Relaxed structures from a DFT study of Mn on Zr's site in ZrN (Fm-3m)

They can include metastable forms and reference structures, such as a clean host or a free molecule. Learned potentials proposed many of the starting structures, and made any amorphous part.

A periodic cell (MnN64Zr63, net moment 4.5 μB), relaxed in PBEsol:
128
Lattice="0 9.1045 9.1045 9.1045 0 9.1045 9.1045 9.1045 0" pbc="T T T"
N 2.274 2.278 2.276
Zr 4.548 2.298 2.253
N 4.55 4.554 2.271
Zr 6.849 4.556 2.295
N 6.826 6.829 2.276
Zr 6.871 9.104 2.274
N 9.102 9.105 2.291
Zr 11.333 9.104 2.274
Zr 2.294 2.254 4.548
N 9.102 6.835 4.542
Zr 6.806 6.853 4.548
Zr 11.398 6.853 4.548
N 6.831 9.106 4.538
N 11.374 9.106 4.538
N 9.102 11.377 4.542
Zr 4.552 0.003 4.555
N 4.55 2.274 4.552
N 2.27 4.554 4.552
Zr 4.552 4.552 4.554
N 6.83 4.554 4.552
Zr 9.101 4.552 4.554
N 4.55 6.834 4.552
Zr 4.552 9.108 4.555
Zr 9.101 9.108 4.592
Zr 9.101 13.656 4.554
N 6.826 2.278 6.827
N 9.102 4.54 6.832
Zr 2.251 4.556 6.808
N 4.55 4.554 6.832
Zr 6.849 4.555 6.808
Zr 11.356 4.555 6.808
N 2.274 6.829 6.827
N 6.823 6.827 6.825
Zr 9.104 6.805 6.849
N 11.382 6.826 6.825
N 4.54 9.106 6.833
Zr 6.847 9.104 6.804
N 9.103 9.106 6.843
Zr 11.359 9.104 6.804
N 13.665 9.106 6.833
N 6.823 11.385 6.825
Zr 9.104 11.406 6.849
N 11.382 11.385 6.825
N 9.102 13.672 6.832
Zr 9.104 2.278 6.872
Zr 4.548 6.81 6.851
Zr 13.653 6.81 6.851
Zr 13.653 11.402 6.851
Zr 9.104 15.935 6.873
Mn 9.094 0.017 9.083
N 9.103 2.288 9.104
N 6.831 4.544 9.104
N 11.373 4.544 9.104
Zr 4.552 4.552 9.101
Zr 9.1 4.589 9.101
N 4.536 6.834 9.104
Zr 6.802 6.85 9.107
N 9.103 6.843 9.104
N 13.669 6.834 9.104
Zr 2.272 6.875 9.107
Zr 11.403 6.85 9.107
Zr 15.932 6.875 9.107
N 2.287 9.106 9.105
Zr 4.589 9.108 9.101
N 6.84 9.106 9.105
Zr 9.101 9.107 9.102
N 11.365 9.106 9.105
Zr 13.619 9.108 9.101
N 15.919 9.106 9.105
Zr 2.273 11.337 9.107
Zr 15.931 11.338 9.107
N 4.536 11.378 9.104
Zr 6.802 11.362 9.107
N 9.103 11.368 9.104
Zr 11.403 11.361 9.107
N 13.669 11.378 9.104
Zr 9.1 13.619 9.101
N 6.832 13.668 9.104
N 11.373 13.668 9.104
N 9.103 15.92 9.104
Zr 9.104 2.276 11.336
Zr 9.104 15.936 11.335
N 9.102 4.539 11.376
Zr 6.849 4.555 11.4
Zr 11.355 4.555 11.4
Zr 4.548 6.81 11.357
N 6.823 6.827 11.384
Zr 9.104 6.805 11.36
N 11.382 6.826 11.384
Zr 13.654 6.81 11.357
N 4.54 9.106 11.375
Zr 6.847 9.104 11.405
N 9.103 9.106 11.367
Zr 11.358 9.104 11.405
N 13.665 9.106 11.375
N 6.823 11.385 11.383
Zr 9.104 11.406 11.36
N 11.382 11.385 11.383
Zr 13.654 11.402 11.357
N 15.93 11.382 11.381
N 9.102 13.672 11.376
Zr 11.355 13.661 11.4
N 13.654 13.658 11.376
N 11.379 15.934 11.381
Zr 9.101 9.108 13.622
N 9.102 6.835 13.666
Zr 6.807 6.853 13.654
Zr 11.398 6.853 13.654
N 6.83 9.106 13.671
N 11.375 9.106 13.671
Zr 6.806 11.359 13.654
N 9.102 11.377 13.666
Zr 11.398 11.359 13.654
N 13.655 11.378 13.656
Zr 15.911 11.359 13.653
N 11.374 13.658 13.656
Zr 13.656 13.656 13.659
N 15.935 13.658 13.656
N 13.655 15.938 13.656
Zr 6.87 9.104 15.933
N 9.102 9.106 15.922
Zr 11.334 9.104 15.934
N 11.379 11.383 15.932
N 13.655 13.658 15.936
Zr 15.953 13.661 15.913
N 15.93 15.934 15.932
Zr 13.652 11.402 15.955
Zr 13.657 13.656 18.206

A periodic cell (MnN64Zr63, net moment 4 μB), relaxed in PBEsol:
128
Lattice="0 9.1045 9.1045 9.1045 0 9.1045 9.1045 9.1045 0" pbc="T T T"
Mn 0 0 0
Zr 2.256 2.256 0
Zr 4.552 4.552 0
Zr 6.849 6.849 0
Zr 2.256 0 2.256
Zr 0 2.256 2.256
N 2.274 2.274 2.274
N 4.552 4.552 2.274
N 6.83 6.83 2.274
Zr 9.105 6.849 2.256
Zr 6.849 9.105 2.256
N 9.105 9.105 2.287
N 9.105 6.833 4.541
N 6.832 9.105 4.542
N 11.377 9.105 4.542
N 9.105 11.376 4.541
Zr 4.552 0 4.552
N 4.552 2.274 4.552
Zr 0 4.552 4.552
N 2.274 4.552 4.552
Zr 4.552 4.552 4.552
N 6.83 4.552 4.552
Zr 9.105 4.552 4.552
N 4.552 6.83 4.552
Zr 6.832 6.832 4.55
Zr 11.377 6.832 4.55
Zr 4.552 9.105 4.552
Zr 9.105 9.105 4.584
Zr 6.832 11.377 4.55
Zr 11.377 11.377 4.55
Zr 6.849 0 6.849
N 6.83 2.274 6.83
Zr 9.105 2.256 6.849
N 9.105 4.542 6.832
N 4.552 4.552 6.83
Zr 6.832 4.55 6.832
Zr 11.377 4.55 6.832
Zr 0 6.849 6.849
N 2.274 6.83 6.83
Zr 4.55 6.832 6.832
N 6.827 6.827 6.827
Zr 9.105 6.825 6.825
N 11.382 6.827 6.827
Zr 13.659 6.832 6.832
Zr 2.256 9.105 6.849
N 4.541 9.105 6.833
Zr 6.825 9.105 6.825
N 9.105 9.105 6.84
Zr 11.384 9.105 6.825
N 13.668 9.105 6.833
Zr 4.55 11.377 6.832
N 6.827 11.382 6.827
Zr 9.105 11.384 6.825
N 11.382 11.382 6.827
Zr 13.659 11.377 6.832
Zr 6.832 13.659 6.832
N 9.105 13.667 6.832
Zr 11.377 13.659 6.832
Zr 6.849 2.256 9.105
N 9.105 2.287 9.105
N 6.833 4.541 9.105
N 11.376 4.541 9.105
Zr 4.552 4.552 9.105
Zr 9.105 4.584 9.105
Zr 2.256 6.849 9.105
N 4.542 6.832 9.105
Zr 6.825 6.825 9.105
N 9.105 6.84 9.105
Zr 11.384 6.825 9.105
N 13.667 6.832 9.105
N 2.287 9.105 9.105
Zr 4.584 9.105 9.105
N 6.84 9.105 9.105
Zr 9.105 9.105 9.105
N 11.369 9.105 9.105
Zr 13.625 9.105 9.105
N 15.922 9.105 9.105
N 4.542 11.377 9.105
Zr 6.825 11.384 9.105
N 9.105 11.369 9.105
Zr 11.384 11.384 9.105
N 13.667 11.377 9.105
Zr 9.105 13.625 9.105
N 6.833 13.668 9.105
N 11.376 13.668 9.105
N 9.105 15.922 9.105
N 9.105 4.542 11.377
Zr 6.832 4.55 11.377
Zr 11.377 4.55 11.377
Zr 4.55 6.832 11.377
N 6.827 6.827 11.382
Zr 9.105 6.825 11.384
N 11.382 6.827 11.382
Zr 13.659 6.832 11.377
N 4.541 9.105 11.376
Zr 6.825 9.105 11.384
N 9.105 9.105 11.369
Zr 11.384 9.105 11.384
N 13.668 9.105 11.376
Zr 4.55 11.377 11.377
N 6.827 11.382 11.382
Zr 9.105 11.384 11.384
N 11.382 11.382 11.382
Zr 13.659 11.377 11.377
N 15.935 11.379 11.379
Zr 6.832 13.659 11.377
N 9.105 13.667 11.377
Zr 11.377 13.659 11.377
N 13.657 13.657 11.379
N 11.379 15.935 11.379
Zr 9.105 9.105 13.625
Zr 6.832 6.832 13.659
N 9.105 6.833 13.668
Zr 11.377 6.832 13.659
N 6.832 9.105 13.667
N 11.377 9.105 13.667
Zr 6.832 11.377 13.659
N 9.105 11.376 13.668
Zr 11.377 11.377 13.659
N 13.657 11.379 13.657
N 11.379 13.657 13.657
Zr 13.657 13.657 13.657
N 15.935 13.657 13.657
N 13.657 15.935 13.657
N 9.105 9.105 15.922
N 11.379 11.379 15.935
N 13.657 13.657 15.935
N 15.935 15.935 15.935

A periodic cell (MnN64Zr63, net moment 4.4 μB), relaxed in r2SCAN:
128
Lattice="0 9.1718 9.1718 9.1718 0 9.1718 9.1718 9.1718 0" pbc="T T T"
Mn 0 0 0
Zr 2.276 2.276 0
Zr 4.586 4.586 0
Zr 6.895 6.895 0
Zr 2.276 0 2.276
Zr 0 2.276 2.276
N 2.292 2.292 2.292
N 4.586 4.586 2.291
N 6.88 6.88 2.292
Zr 9.172 6.895 2.276
Zr 6.895 9.172 2.276
N 9.172 9.172 2.305
Zr 4.586 0 4.586
N 4.586 2.291 4.586
Zr 0 4.586 4.586
N 2.291 4.586 4.586
Zr 4.586 4.586 4.586
N 6.881 4.586 4.586
Zr 9.172 4.586 4.586
N 4.586 6.881 4.586
Zr 6.883 6.883 4.584
N 9.172 6.884 4.575
Zr 11.461 6.883 4.584
Zr 4.586 9.172 4.586
N 6.884 9.172 4.575
Zr 9.172 9.172 4.622
N 11.46 9.172 4.575
Zr 6.883 11.461 4.584
N 9.172 11.46 4.575
Zr 11.461 11.461 4.584
Zr 6.895 0 6.895
N 6.88 2.292 6.88
Zr 9.172 2.276 6.895
N 4.586 4.586 6.881
Zr 6.883 4.584 6.883
N 9.172 4.575 6.884
Zr 11.461 4.584 6.883
Zr 0 6.895 6.895
N 2.292 6.88 6.88
Zr 4.584 6.883 6.883
N 6.877 6.877 6.877
Zr 9.172 6.874 6.874
N 11.466 6.877 6.877
Zr 13.759 6.883 6.883
Zr 2.276 9.172 6.895
N 4.575 9.172 6.884
Zr 6.874 9.172 6.874
N 9.172 9.172 6.894
Zr 11.47 9.172 6.874
N 13.769 9.172 6.884
Zr 4.584 11.461 6.883
N 6.877 11.466 6.877
Zr 9.172 11.47 6.874
N 11.466 11.466 6.877
Zr 13.759 11.461 6.883
Zr 6.883 13.759 6.883
N 9.172 13.769 6.884
Zr 11.461 13.759 6.883
Zr 6.895 2.276 9.172
N 9.172 2.305 9.172
Zr 4.586 4.586 9.172
N 6.884 4.575 9.172
Zr 9.172 4.622 9.172
N 11.46 4.575 9.172
Zr 2.276 6.895 9.172
N 4.575 6.884 9.172
Zr 6.874 6.874 9.172
N 9.172 6.894 9.172
Zr 11.47 6.874 9.172
N 13.769 6.884 9.172
N 2.305 9.172 9.172
Zr 4.622 9.172 9.172
N 6.894 9.172 9.172
Zr 9.172 9.172 9.172
N 11.45 9.172 9.172
Zr 13.721 9.172 9.172
N 16.038 9.172 9.172
N 9.172 11.45 9.172
N 4.575 11.46 9.172
Zr 6.874 11.47 9.172
Zr 11.47 11.47 9.172
N 13.769 11.46 9.172
Zr 9.172 13.721 9.172
N 6.884 13.769 9.172
N 11.46 13.769 9.172
N 9.172 16.038 9.172
N 9.172 9.172 11.45
Zr 6.883 4.584 11.461
N 9.172 4.575 11.46
Zr 11.461 4.584 11.461
Zr 4.584 6.883 11.461
N 6.877 6.877 11.466
Zr 9.172 6.874 11.47
N 11.466 6.877 11.466
Zr 13.759 6.883 11.461
N 4.575 9.172 11.46
Zr 6.874 9.172 11.47
Zr 11.47 9.172 11.47
N 13.769 9.172 11.46
Zr 4.584 11.461 11.461
N 6.877 11.466 11.466
Zr 9.172 11.47 11.47
N 11.466 11.466 11.466
Zr 13.759 11.461 11.461
N 16.052 11.464 11.464
Zr 6.883 13.759 11.461
N 9.172 13.769 11.46
Zr 11.461 13.759 11.461
N 13.758 13.758 11.463
N 11.464 16.052 11.464
Zr 9.172 9.172 13.721
Zr 6.883 6.883 13.759
N 9.172 6.884 13.769
Zr 11.461 6.883 13.759
N 6.884 9.172 13.769
N 11.46 9.172 13.769
Zr 6.883 11.461 13.759
N 9.172 11.46 13.769
Zr 11.461 11.461 13.759
N 13.758 11.463 13.758
N 11.463 13.758 13.758
Zr 13.758 13.758 13.758
N 16.052 13.758 13.758
N 13.758 16.052 13.758
N 9.172 9.172 16.038
N 11.464 11.464 16.052
N 13.758 13.758 16.052
N 16.052 16.052 16.052

A periodic cell (MnN64Zr63, net moment 4.2 μB), relaxed in RPBE:
128
Lattice="0 9.2373 9.2373 9.2373 0 9.2373 9.2373 9.2373 0" pbc="T T T"
Mn 0 0 0
Zr 2.29 2.29 0
Zr 4.619 4.619 0
Zr 6.948 6.948 0
Zr 2.29 0 2.29
Zr 0 2.29 2.29
N 2.308 2.308 2.308
N 4.619 4.619 2.307
N 6.93 6.93 2.308
Zr 9.237 6.948 2.29
Zr 6.948 9.237 2.29
N 9.237 9.237 2.33
Zr 4.619 0 4.619
N 4.619 2.307 4.619
Zr 0 4.619 4.619
N 2.307 4.619 4.619
Zr 4.619 4.619 4.619
N 6.93 4.619 4.619
Zr 9.237 4.619 4.619
N 4.619 6.93 4.619
Zr 6.932 6.932 4.617
N 9.237 6.933 4.608
Zr 11.543 6.932 4.617
Zr 4.619 9.237 4.619
N 6.933 9.237 4.608
N 11.542 9.237 4.608
Zr 6.932 11.543 4.617
N 9.237 11.542 4.608
Zr 11.543 11.543 4.617
Zr 9.237 9.237 4.656
Zr 6.948 0 6.948
N 6.93 2.308 6.93
Zr 9.237 2.29 6.948
N 4.619 4.619 6.93
Zr 6.932 4.617 6.932
N 9.237 4.608 6.933
Zr 11.543 4.617 6.932
Zr 0 6.948 6.948
N 2.308 6.93 6.93
Zr 4.617 6.932 6.932
N 6.926 6.926 6.926
Zr 9.237 6.924 6.924
N 11.548 6.926 6.926
Zr 13.858 6.932 6.932
Zr 2.29 9.237 6.948
N 4.608 9.237 6.933
Zr 6.924 9.237 6.924
N 9.237 9.237 6.942
Zr 11.551 9.237 6.924
N 13.867 9.237 6.933
Zr 4.617 11.543 6.932
N 6.926 11.548 6.926
N 11.548 11.548 6.926
Zr 13.858 11.543 6.932
Zr 9.237 11.551 6.924
Zr 6.932 13.858 6.932
N 9.237 13.867 6.933
Zr 11.543 13.858 6.932
Zr 6.948 2.29 9.237
N 9.237 2.33 9.237
Zr 4.619 4.619 9.237
N 6.933 4.608 9.237
N 11.542 4.608 9.237
Zr 9.237 4.656 9.237
Zr 2.29 6.948 9.237
N 4.608 6.933 9.237
Zr 6.924 6.924 9.237
N 9.237 6.942 9.237
Zr 11.551 6.924 9.237
N 13.867 6.933 9.237
N 2.33 9.237 9.237
Zr 4.656 9.237 9.237
N 6.942 9.237 9.237
Zr 9.237 9.237 9.237
N 11.533 9.237 9.237
Zr 13.819 9.237 9.237
N 16.145 9.237 9.237
N 4.608 11.542 9.237
N 9.237 11.533 9.237
N 13.867 11.542 9.237
Zr 6.924 11.551 9.237
Zr 11.551 11.551 9.237
Zr 9.237 13.819 9.237
N 6.933 13.867 9.237
N 11.542 13.867 9.237
N 9.237 16.145 9.237
Zr 6.932 4.617 11.543
N 9.237 4.608 11.542
Zr 11.543 4.617 11.543
Zr 4.617 6.932 11.543
N 6.926 6.926 11.548
N 11.548 6.926 11.548
Zr 13.858 6.932 11.543
N 4.608 9.237 11.542
N 9.237 9.237 11.533
N 13.867 9.237 11.542
Zr 4.617 11.543 11.543
N 6.926 11.548 11.548
N 11.548 11.548 11.548
Zr 13.858 11.543 11.543
N 16.167 11.545 11.545
Zr 6.932 13.858 11.543
N 9.237 13.867 11.542
Zr 11.543 13.858 11.543
N 13.856 13.856 11.545
N 11.545 16.167 11.545
Zr 9.237 6.924 11.551
Zr 6.924 9.237 11.551
Zr 11.551 9.237 11.551
Zr 9.237 11.551 11.551
Zr 9.237 9.237 13.819
Zr 6.932 6.932 13.858
N 9.237 6.933 13.867
Zr 11.543 6.932 13.858
N 6.933 9.237 13.867
N 11.542 9.237 13.867
Zr 6.932 11.543 13.858
N 9.237 11.542 13.867
Zr 11.543 11.543 13.858
N 13.856 11.545 13.856
N 11.545 13.856 13.856
Zr 13.856 13.856 13.856
N 16.167 13.856 13.856
N 13.856 16.167 13.856
N 9.237 9.237 16.145
N 11.545 11.545 16.167
N 13.856 13.856 16.167
N 16.167 16.167 16.167
